Relaxed structures: P-3m1 ZrSe2(0001) on P21/c LaVO4(001)

4 cells of ZrSe2(0001) on 1 of LaVO4(001), with [1-100] along [100]; the film is strained by +2.0% and −4.4% in the plane and +2.4% along its normal. The learned potential PET-MAD placed the film on the substrate, for up to three pairs of terminations. DFT then relaxed up to 6 Å on each side of the interface, with the rest of the substrate held and the rest of the film rigid, and the same atoms of each slab alone.

The interface (12 La, 48 O, 32 Se, 12 V and 16 Zr atoms), relaxed in r2SCAN+rVV10:
120
Lattice="6.707 0 0 0 7.2579 0 0 0 57.6" pbc="T T F"
O 3.799 4.621 6.823
O 3.355 1.456 7.416
O 1.444 6.176 7.494
V 2.485 4.872 7.86
O 1.301 3.582 8.047
La 5.758 4.83 8.234
O 5.638 7.222 8.274
La 1.194 1.166 8.583
V 4.459 1.186 8.618
O 5.48 2.527 9.015
O 3.42 5.187 9.277
O 3.435 0.877 9.959
O 1.069 6.583 10.238
O 0.88 2.116 10.818
O 5.733 4.795 10.765
V 6.675 6.089 11.414
La 3.283 6.136 11.507
O 3.135 3.654 11.748
O 5.528 0.034 11.829
La 5.341 2.502 11.906
V 1.964 2.448 12.092
O 1.052 5.652 12.633
O 2.899 1.128 12.657
O 0.87 2.857 13.317
O 5.294 4.401 13.537
O 5.112 1.606 14.221
O 3.265 6.13 14.197
V 4.216 4.827 14.779
La 0.826 4.766 14.94
O 0.661 7.24 15.083
O 3.056 3.611 15.161
La 2.89 1.137 15.304
V 6.207 1.198 15.465
O 0.452 2.501 16.047
O 5.312 5.235 16.023
O 5.13 0.772 16.707
O 2.847 6.486 16.927
O 2.665 2.023 17.611
O 0.817 4.757 17.587
V 1.769 6.06 18.169
La 5.086 6.121 18.329
O 4.921 3.647 18.472
O 0.608 0.018 18.55
La 0.443 2.492 18.693
V 3.76 2.431 18.854
O 4.712 1.128 19.436
O 2.865 5.652 19.412
O 2.682 2.857 20.096
O 0.4 4.401 20.316
O 0.217 1.606 21
O 5.077 6.13 20.976
V 6.03 4.822 21.551
La 2.66 4.782 21.729
O 2.46 7.257 21.829
O 4.866 3.61 21.898
La 4.702 1.106 22.093
V 1.295 1.195 22.233
O 0.423 5.189 22.809
O 2.189 2.524 22.872
O 0.198 0.685 23.409
O 4.517 6.327 23.668
O 4.507 2.026 24.309
O 2.491 4.738 24.738
V 3.529 6.086 25.047
La 0.098 6.098 25.072
O 2.353 0.065 25.349
La 2.156 2.437 25.426
O 6.621 3.68 25.483
V 5.458 2.385 25.689
O 6.5 1.096 26.111
O 4.658 5.879 26.251
O 4.169 2.674 26.744
Se 1.687 2.524 28.922
Se 1.698 6.146 28.908
Se 5.067 0.698 28.979
Se 5.075 4.343 28.987
Zr 2.869 0.702 30.506
Zr 2.873 4.34 30.514
Zr 6.189 2.522 30.559
Zr 6.208 6.151 30.561
Se 0.674 0.711 32.123
Se 3.979 2.519 32.115
Se 0.675 4.331 32.125
Se 3.984 6.152 32.118
Se 5.168 0.708 35.152
Se 1.815 2.522 35.152
Se 5.168 4.337 35.152
Se 1.815 6.151 35.152
Zr 2.962 0.709 36.745
Zr 6.315 2.524 36.745
Zr 2.962 4.338 36.745
Zr 6.315 6.153 36.745
Se 0.746 0.71 38.337
Se 4.099 2.524 38.337
Se 0.746 4.338 38.337
Se 4.099 6.153 38.337
Se 5.168 0.708 41.491
Se 1.815 2.522 41.491
Se 5.168 4.337 41.491
Se 1.815 6.151 41.491
Zr 2.962 0.709 43.083
Zr 6.315 2.524 43.083
Zr 2.962 4.338 43.083
Zr 6.315 6.153 43.083
Se 0.746 0.71 44.675
Se 4.099 2.524 44.675
Se 0.746 4.338 44.675
Se 4.099 6.153 44.675
Se 5.258 0.717 47.686
Se 1.905 2.531 47.686
Se 5.258 4.346 47.686
Se 1.905 6.16 47.686
Zr 3.055 0.708 49.266
Zr 6.408 2.522 49.266
Zr 3.055 4.337 49.266
Zr 6.408 6.152 49.266
Se 0.85 0.716 50.851
Se 4.203 2.53 50.851
Se 0.85 4.345 50.851
Se 4.203 6.159 50.851

The strained slab of P-3m1 ZrSe2(0001) alone (32 Se and 16 Zr atoms), relaxed in r2SCAN+rVV10:
48
Lattice="6.707 0 0 0 7.2579 0 0 0 35.84" pbc="T T F"
Se 5.098 0.715 6.966
Se 1.745 2.53 6.966
Se 5.099 4.344 6.966
Se 1.745 6.159 6.966
Zr 2.896 0.715 8.553
Zr 6.249 2.53 8.552
Zr 2.896 4.344 8.551
Zr 6.249 6.158 8.553
Se 0.689 0.715 10.139
Se 4.043 2.53 10.139
Se 0.689 4.344 10.138
Se 4.042 6.158 10.139
Se 5.211 0.704 13.154
Se 1.858 2.518 13.154
Se 5.211 4.332 13.154
Se 1.858 6.147 13.154
Zr 3.005 0.705 14.747
Zr 6.358 2.52 14.747
Zr 3.005 4.334 14.747
Zr 6.358 6.149 14.747
Se 0.789 0.705 16.339
Se 4.142 2.52 16.339
Se 0.789 4.334 16.339
Se 4.142 6.149 16.339
Se 5.211 0.704 19.493
Se 1.858 2.518 19.493
Se 5.211 4.332 19.493
Se 1.858 6.147 19.493
Zr 3.005 0.705 21.085
Zr 6.358 2.52 21.085
Zr 3.005 4.334 21.085
Zr 6.358 6.149 21.085
Se 0.789 0.705 22.677
Se 4.142 2.52 22.677
Se 0.789 4.334 22.677
Se 4.142 6.149 22.677
Se 5.301 0.713 25.688
Se 1.948 2.527 25.688
Se 5.301 4.341 25.688
Se 1.948 6.156 25.688
Zr 3.098 0.704 27.268
Zr 6.451 2.518 27.268
Zr 3.098 4.333 27.268
Zr 6.451 6.147 27.268
Se 0.893 0.712 28.854
Se 4.246 2.526 28.854
Se 0.893 4.341 28.854
Se 4.246 6.155 28.854
